Relaxed structures: Ta(110) on TiN(001) (rock salt structure)

The metal film is strained to fit the substrate, and the learned potential PET-MAD placed it. DFT then relaxed the substrate's upper half and the film's two nearest planes, with the rest of the film rigid.

The substrate's slab alone (40 N and 40 Ti atoms), relaxed in r2SCAN+rVV10:
80
Lattice="-5.9753 5.9753 0 -8.9629 -5.9753 0 0 0 26.9659" pbc="T T F"
N -8.963 -2.988 5.5
N -5.976 -2.988 5.5
N -11.951 0 5.5
N -8.963 0 5.5
N -5.976 0 5.5
N -2.988 0 5.5
N 0 0 5.5
N -8.963 2.987 5.5
N -5.976 2.987 5.5
N -2.988 2.987 5.5
Ti -7.469 -4.482 5.66
Ti -10.457 -1.494 5.66
Ti -7.469 -1.494 5.66
Ti -4.482 -1.494 5.66
Ti -10.457 1.493 5.66
Ti -7.469 1.493 5.66
Ti -4.482 1.493 5.66
Ti -1.494 1.493 5.66
Ti -7.469 4.481 5.66
Ti -4.482 4.481 5.66
N -7.469 -4.481 7.657
Ti -8.963 -2.988 7.657
Ti -5.975 -2.988 7.657
N -10.457 -1.494 7.657
N -7.469 -1.494 7.657
N -4.481 -1.494 7.657
Ti -11.95 0 7.657
Ti -8.963 0 7.657
Ti -5.975 0 7.657
Ti -2.988 0 7.657
Ti 0 0 7.657
N -10.457 1.494 7.657
N -7.469 1.494 7.657
N -4.481 1.494 7.657
N -1.494 1.494 7.657
Ti -8.963 2.988 7.657
Ti -5.975 2.988 7.657
Ti -2.988 2.988 7.657
N -7.469 4.481 7.657
N -4.481 4.481 7.657
Ti -7.469 -4.481 9.741
Ti -10.456 -1.494 9.741
Ti -7.469 -1.494 9.741
Ti -4.481 -1.494 9.741
Ti -10.456 1.494 9.741
Ti -7.469 1.494 9.741
Ti -4.481 1.494 9.741
Ti -1.493 1.494 9.741
Ti -7.469 4.481 9.741
Ti -4.481 4.481 9.741
N -8.962 -2.988 9.787
N -5.975 -2.988 9.787
N -11.95 0 9.787
N -8.962 0 9.787
N -5.975 0 9.787
N -2.987 0 9.787
N 0.001 0 9.787
N -8.962 2.988 9.787
N -5.975 2.988 9.787
N -2.987 2.988 9.787
Ti -8.962 -2.987 11.768
Ti -5.975 -2.987 11.768
Ti -11.95 0 11.768
Ti -8.962 0 11.768
Ti -5.975 0 11.768
Ti -2.987 0 11.768
Ti 0.001 0 11.768
Ti -8.962 2.988 11.768
Ti -5.975 2.988 11.768
Ti -2.987 2.988 11.768
N -7.468 -4.481 11.924
N -10.456 -1.494 11.924
N -7.468 -1.494 11.924
N -4.481 -1.494 11.924
N -10.456 1.494 11.924
N -7.468 1.494 11.924
N -4.481 1.494 11.924
N -1.493 1.494 11.924
N -7.468 4.482 11.924
N -4.481 4.482 11.924

The strained film alone (48 Ta atoms), relaxed in r2SCAN+rVV10:
48
Lattice="-5.9753 5.9753 0 -8.9629 -5.9753 0 0 0 26.9659" pbc="T T F"
Ta -7.985 -3.34 14.233
Ta -4.748 -2.842 14.233
Ta -9.977 -1.349 14.233
Ta -6.74 -0.851 14.233
Ta -3.503 -0.353 14.233
Ta -0.267 0.145 14.233
Ta -11.968 0.643 14.233
Ta -8.732 1.141 14.233
Ta -5.495 1.639 14.233
Ta -2.258 2.137 14.233
Ta -7.487 3.631 14.233
Ta -4.25 4.129 14.233
Ta -9.605 -3.591 16.517
Ta -6.369 -3.093 16.517
Ta -11.597 -1.599 16.517
Ta -8.36 -1.102 16.517
Ta -5.124 -0.604 16.517
Ta -1.887 -0.106 16.517
Ta -13.589 0.392 16.517
Ta -10.352 0.89 16.517
Ta -7.116 1.388 16.517
Ta -3.879 1.886 16.517
Ta -9.107 3.38 16.517
Ta -5.871 3.878 16.517
Ta -7.987 -3.346 18.848
Ta -4.751 -2.848 18.848
Ta -9.979 -1.354 18.848
Ta -6.742 -0.856 18.848
Ta -3.506 -0.358 18.848
Ta -0.269 0.14 18.848
Ta -11.971 0.638 18.848
Ta -8.734 1.136 18.848
Ta -5.498 1.633 18.848
Ta -2.261 2.131 18.848
Ta -7.489 3.625 18.848
Ta -4.253 4.123 18.848
Ta -9.606 -3.595 21.178
Ta -6.369 -3.097 21.178
Ta -11.597 -1.603 21.178
Ta -8.361 -1.105 21.178
Ta -5.124 -0.607 21.178
Ta -1.888 -0.109 21.178
Ta -13.589 0.389 21.178
Ta -10.352 0.887 21.178
Ta -7.116 1.384 21.178
Ta -3.879 1.883 21.178
Ta -9.108 3.376 21.178
Ta -5.871 3.874 21.178
